Relaxed surfaces of Sc5Sn4 (Pnma)

Miller indices refer to the conventional cell with roughly a = 7.6 Å, b = 14.7 Å, c = 7.7 Å. A slab's termination, or an adsorbate's site, needn't be the most stable one. Unless it was free, the lattice is the bulk crystal's, which may come from another functional.

A (010) slab (20 Sc and 16 Sn atoms), relaxed in r2SCAN:
36
Lattice="7.6061 0 0 0 7.6952 0 0 0 28.2779" pbc="T T F"
Sn 5.298 3.855 7.477
Sn 1.495 7.688 7.477
Sc 0.159 5.221 8.43
Sc 3.962 6.321 8.43
Sc 6.671 1.38 8.468
Sc 2.868 2.468 8.468
Sn 4.326 0.963 10.433
Sn 0.523 2.885 10.433
Sc 1.521 0.023 10.515
Sc 5.324 3.824 10.515
Sn 2.551 4.947 10.542
Sn 6.354 6.595 10.542
Sc 6.632 1.266 12.353
Sc 2.829 2.582 12.353
Sc 0.225 5.226 12.7
Sc 4.028 6.316 12.7
Sn 1.611 0.253 13.535
Sn 5.414 3.595 13.535
Sn 2.192 4.1 14.743
Sn 5.995 7.443 14.743
Sc 3.578 1.379 15.578
Sc 7.381 2.469 15.578
Sc 4.777 5.113 15.925
Sc 0.974 6.43 15.925
Sn 1.252 1.1 17.736
Sn 5.055 2.748 17.736
Sc 2.282 3.871 17.762
Sn 7.083 4.81 17.845
Sn 3.28 6.733 17.845
Sc 6.085 7.672 17.762
Sc 3.644 1.374 19.848
Sc 7.447 2.474 19.848
Sc 4.738 5.228 19.81
Sc 0.935 6.315 19.81
Sn 6.111 0.008 20.801
Sn 2.308 3.84 20.801

A (101) slab (40 Sc and 32 Sn atoms), relaxed in r2SCAN:
72
Lattice="10.8199 0 0 0 14.593 0 0 0 26.3036" pbc="T T F"
Sn 2.285 3.648 7.681
Sn 8.556 3.648 8.516
Sn 5.217 3.648 8.605
Sn 6.077 8.045 8.918
Sn 6.077 13.845 8.918
Sc 10.789 1.891 8.951
Sc 10.789 5.406 8.951
Sc 3.495 1.265 9.136
Sc 3.495 6.032 9.136
Sn 1.199 8.029 9.132
Sc 8.965 8.336 9.145
Sc 8.965 13.553 9.145
Sn 1.199 13.861 9.132
Sc 6.327 10.945 9.268
Sc 1.022 10.945 9.355
Sc 6.923 1.8 10.237
Sc 6.923 5.497 10.237
Sc 3.708 9.098 10.296
Sc 3.708 12.791 10.296
Sn 9.019 10.945 10.373
Sn 1.712 3.648 10.532
Sn 9.415 0.682 11.444
Sn 9.415 6.614 11.444
Sc 9.683 3.648 11.502
Sc 4.424 3.648 11.573
Sn 4.483 0.589 11.841
Sn 4.483 6.708 11.841
Sc 7.215 8.749 12.011
Sc 0.061 9.12 11.961
Sc 0.061 12.769 11.961
Sc 7.215 13.14 12.011
Sn 2.287 10.945 12.106
Sn 5.275 10.945 12.111
Sc 1.585 1.42 12.423
Sc 1.585 5.876 12.423
Sn 7.087 3.648 12.749
Sn 9.08 10.945 13.555
Sc 3.762 8.717 13.881
Sc 3.762 13.173 13.881
Sn 0.072 3.648 14.193
Sn 3.06 3.648 14.198
Sc 8.951 1.453 14.293
Sc 5.286 1.824 14.343
Sc 5.286 5.473 14.343
Sc 8.951 5.844 14.293
Sn 0.864 7.885 14.463
Sn 0.864 14.004 14.463
Sc 0.922 10.945 14.73
Sc 6.484 10.945 14.801
Sn 6.752 7.979 14.859
Sn 6.752 13.911 14.859
Sn 3.634 10.945 15.772
Sn 7.148 3.648 15.93
Sc 1.639 1.802 16.007
Sc 1.639 5.495 16.007
Sc 9.244 9.096 16.066
Sc 9.244 12.793 16.066
Sc 4.325 3.648 16.949
Sc 9.839 3.648 17.035
Sn 4.148 0.732 17.171
Sc 7.202 1.04 17.159
Sc 7.202 6.257 17.159
Sn 4.148 6.564 17.171
Sc 1.852 8.561 17.168
Sc 1.852 13.328 17.168
Sn 10.09 0.748 17.386
Sn 10.09 6.548 17.386
Sc 5.378 9.187 17.353
Sc 5.378 12.702 17.353
Sn 0.129 10.945 17.698
Sn 7.611 10.945 17.788
Sn 3.062 10.945 18.623

A (100) slab (40 Sc and 32 Sn atoms), relaxed in r2SCAN:
72
Lattice="7.6952 0 0 0 14.593 0 0 0 31.0954" pbc="T T F"
Sn 7.257 10.945 7.59
Sc 1.423 8.588 8.492
Sc 1.423 13.302 8.492
Sc 5.21 9.149 9.083
Sc 5.21 12.741 9.083
Sn 3.576 0.577 9.296
Sc 4.007 3.648 9.32
Sn 3.576 6.719 9.296
Sn 2.798 10.945 9.35
Sn 6.688 3.648 10.316
Sc 7.693 10.945 10.448
Sn 7.337 7.866 10.546
Sn 7.337 14.023 10.546
Sc 1.317 1.823 10.616
Sc 1.317 5.473 10.616
Sn 4.802 10.945 11.432
Sc 2.515 8.675 11.709
Sc 2.515 13.215 11.709
Sc 5.26 1.417 11.823
Sc 5.26 5.88 11.823
Sn 3.038 3.648 12.021
Sc 0.058 3.648 13.04
Sc 6.461 9.169 13.025
Sc 6.461 12.721 13.025
Sn 1.209 10.945 13.167
Sn 0.319 0.589 13.26
Sn 0.319 6.707 13.26
Sn 4.158 7.892 14.085
Sn 4.158 13.997 14.085
Sn 5.083 3.648 14.21
Sc 3.889 10.945 14.208
Sc 2.645 1.849 14.372
Sc 2.645 5.447 14.372
Sn 6.816 10.945 15.31
Sc 1.401 8.646 15.465
Sc 1.401 13.244 15.465
Sc 6.294 1.349 15.631
Sc 6.294 5.947 15.631
Sn 0.88 3.648 15.785
Sc 5.05 9.146 16.723
Sc 5.05 12.744 16.723
Sc 3.807 3.648 16.887
Sn 2.612 10.945 16.885
Sn 3.537 0.596 17.01
Sn 3.537 6.701 17.01
Sn 7.376 7.885 17.835
Sn 7.376 14.004 17.835
Sn 6.487 3.648 17.928
Sc 1.234 1.872 18.071
Sc 1.234 5.424 18.071
Sc 7.637 10.945 18.055
Sn 4.658 10.945 19.074
Sc 2.435 8.713 19.272
Sc 2.435 13.176 19.272
Sc 5.18 1.378 19.386
Sc 5.18 5.918 19.386
Sn 2.893 3.648 19.663
Sn 0.358 0.569 20.55
Sn 0.358 6.727 20.55
Sc 6.378 9.12 20.479
Sc 6.378 12.77 20.479
Sc 0.002 3.648 20.647
Sn 1.007 10.945 20.779
Sn 4.898 3.648 21.745
Sn 4.12 7.874 21.8
Sc 3.688 10.945 21.775
Sn 4.12 14.016 21.8
Sc 2.485 1.852 22.012
Sc 2.485 5.444 22.012
Sc 6.272 1.291 22.603
Sc 6.272 6.005 22.603
Sn 0.438 3.648 23.505

A (001) slab (40 Sc and 32 Sn atoms), relaxed in r2SCAN:
72
Lattice="7.6061 0 0 0 14.593 0 0 0 30.1896" pbc="T T F"
Sc 1.641 10.945 7.525
Sn 1.403 7.772 7.882
Sn 1.403 14.117 7.882
Sn 4.394 10.945 8.253
Sn 1.616 3.648 8.509
Sc 6.658 9.19 8.582
Sc 6.658 12.699 8.582
Sc 3.429 1.382 9.072
Sc 3.429 5.915 9.072
Sc 7.601 1.49 9.901
Sn 5.164 3.648 9.937
Sc 7.601 5.807 9.901
Sc 2.918 9.094 10.012
Sc 2.918 12.796 10.012
Sn 0.567 10.945 10.317
Sn 5.52 7.844 10.844
Sn 5.52 14.046 10.844
Sc 5.388 10.945 11.174
Sc 2.36 3.648 11.308
Sn 2.267 0.58 11.671
Sn 2.267 6.716 11.671
Sn 7.156 3.648 12.143
Sn 2.642 10.945 12.413
Sc 4.86 1.814 12.45
Sc 4.86 5.483 12.45
Sc 0.229 8.685 12.613
Sc 0.229 13.205 12.613
Sc 4.061 8.698 13.68
Sc 4.061 13.191 13.68
Sc 0.978 1.813 13.918
Sc 0.978 5.483 13.918
Sn 6.405 10.945 13.885
Sn 3.321 3.648 14.182
Sn 5.988 0.629 14.824
Sn 5.988 6.667 14.824
Sc 6.076 3.648 15.066
Sc 1.53 10.945 15.124
Sn 1.618 7.926 15.365
Sn 1.618 13.964 15.365
Sn 4.285 10.945 16.007
Sn 1.201 3.648 16.305
Sc 6.628 9.11 16.271
Sc 6.628 12.78 16.271
Sc 3.545 1.402 16.51
Sc 3.545 5.895 16.51
Sc 7.377 1.388 17.577
Sc 7.377 5.908 17.577
Sc 2.746 9.11 17.739
Sc 2.746 12.779 17.739
Sn 4.964 3.648 17.777
Sn 0.45 10.945 18.046
Sn 5.339 7.877 18.518
Sn 5.339 14.013 18.518
Sc 5.246 10.945 18.882
Sc 2.218 3.648 19.016
Sn 2.086 0.547 19.346
Sn 2.086 6.749 19.346
Sn 7.039 3.648 19.873
Sc 4.688 1.797 20.178
Sc 4.688 5.499 20.178
Sc 0.005 8.786 20.289
Sn 2.442 10.945 20.253
Sc 0.005 13.103 20.289
Sc 4.177 8.678 21.117
Sc 4.177 13.211 21.117
Sc 0.948 1.894 21.607
Sc 0.948 5.403 21.607
Sn 5.99 10.945 21.681
Sn 3.212 3.648 21.937
Sn 6.204 0.476 22.307
Sn 6.204 6.821 22.307
Sc 5.965 3.648 22.664

A (111) slab (60 Sc and 48 Sn atoms), relaxed in r2SCAN:
108
Lattice="10.8199 0 0 5.3469 15.5634 0 0 0 30.7937" pbc="T T F"
Sn 10.756 7.778 7.431
Sn 2.868 7.864 7.373
Sc 5.127 9.339 8.314
Sc 12.243 5.49 8.528
Sc 5.251 1.589 8.744
Sc 8.843 9.714 8.653
Sn 3.976 4.028 8.846
Sn 7.005 7.285 8.892
Sn 9.861 3.673 9.161
Sn 8.809 15.029 9.192
Sc 1.755 2.111 9.31
Sn 6.499 11.657 9.336
Sn 11.37 11.7 9.267
Sc 14.254 11.975 9.516
Sc 12.261 8.902 9.79
Sc 4.245 6.76 9.892
Sc 9.654 6.751 9.959
Sc 6.989 4.494 10.167
Sc 11.609 14.401 10.429
Sc 6.33 14.414 10.581
Sc 8.966 12.409 10.742
Sc 9.154 1.42 11.019
Sn 3.973 9.586 11.103
Sn 6.293 1.738 11.342
Sn 12.476 6.361 11.314
Sn 9.775 9.608 11.443
Sn 14.34 14.085 11.5
Sc 6.897 8.581 11.625
Sc 3.488 3.747 11.9
Sn 1.249 1.613 12.04
Sc 10.585 4.162 11.997
Sc 3.789 0.257 12.072
Sc 12.56 11.336 12.348
Sc 5.425 11.793 12.376
Sn 5.377 5.895 12.524
Sn 8.369 5.927 12.51
Sn 10.626 13.425 13.136
Sn 7.659 13.451 13.188
Sc 10.608 7.573 13.288
Sc 3.434 7.896 13.486
Sc 6.938 3.528 13.612
Sc 5.369 15.156 13.761
Sc 12.575 15.547 13.828
Sn 9.433 2.145 14.015
Sn 12.489 5.299 14.064
Sc 9.126 10.687 14.151
Sn 4.44 1.993 14.303
Sn 6.231 9.771 14.324
Sn 14.381 12.955 14.409
Sn 12.078 9.59 14.762
Sc 6.935 6.985 14.898
Sc 9.697 4.955 15.139
Sc 1.544 2.537 15.17
Sc 4.364 4.921 15.182
Sc 6.33 12.523 15.612
Sc 9.15 14.907 15.623
Sc 11.817 12.489 15.655
Sc 3.759 10.459 15.895
Sn 9.435 7.853 16.031
Sn 7.133 4.489 16.385
Sn 4.463 7.673 16.47
Sn 6.254 15.451 16.49
Sc 12.387 6.756 16.642
Sn 9.025 12.144 16.73
Sn 12.081 15.299 16.779
Sc 8.939 1.897 16.966
Sc 5.324 2.287 17.033
Sc 14.576 13.916 17.182
Sc 7.26 9.548 17.308
Sc 10.906 9.871 17.505
Sn 3.034 3.993 17.606
Sn 10.887 4.018 17.658
Sn 5.317 11.549 18.269
Sn 13.144 11.517 18.284
Sc 5.268 5.651 18.418
Sc 8.954 6.107 18.446
Sc 1.557 1.624 18.721
Sn 4.098 0.267 18.754
Sc 10.929 13.282 18.797
Sc 7.206 13.696 18.894
Sc 3.797 8.863 19.168
Sn 7.174 3.358 19.294
Sn 11.738 7.836 19.35
Sn 9.873 0.143 19.451
Sn 9.038 11.083 19.48
Sn 6.721 7.858 19.691
Sc 7.013 0.46 19.775
Sc 12.547 5.034 20.052
Sc 4.364 3.029 20.213
Sc 9.905 3.043 20.365
Sc 14.525 12.95 20.627
Sc 11.86 10.692 20.835
Sc 6.449 10.683 20.902
Sc 9.252 8.542 21.004
Sc 7.26 5.468 21.277
Sn 10.144 5.743 21.527
Sn 4.195 5.787 21.457
Sc 8.939 15.333 21.484
Sn 1.885 2.415 21.602
Sn 11.653 13.771 21.632
Sn 3.689 10.159 21.902
Sn 6.718 13.416 21.948
Sc 10.916 0.291 22.05
Sc 12.671 7.729 22.141
Sc 9.271 11.954 22.265
Sc 5.567 8.105 22.48
Sn 7.826 9.579 23.421
Sn 10.758 9.666 23.362
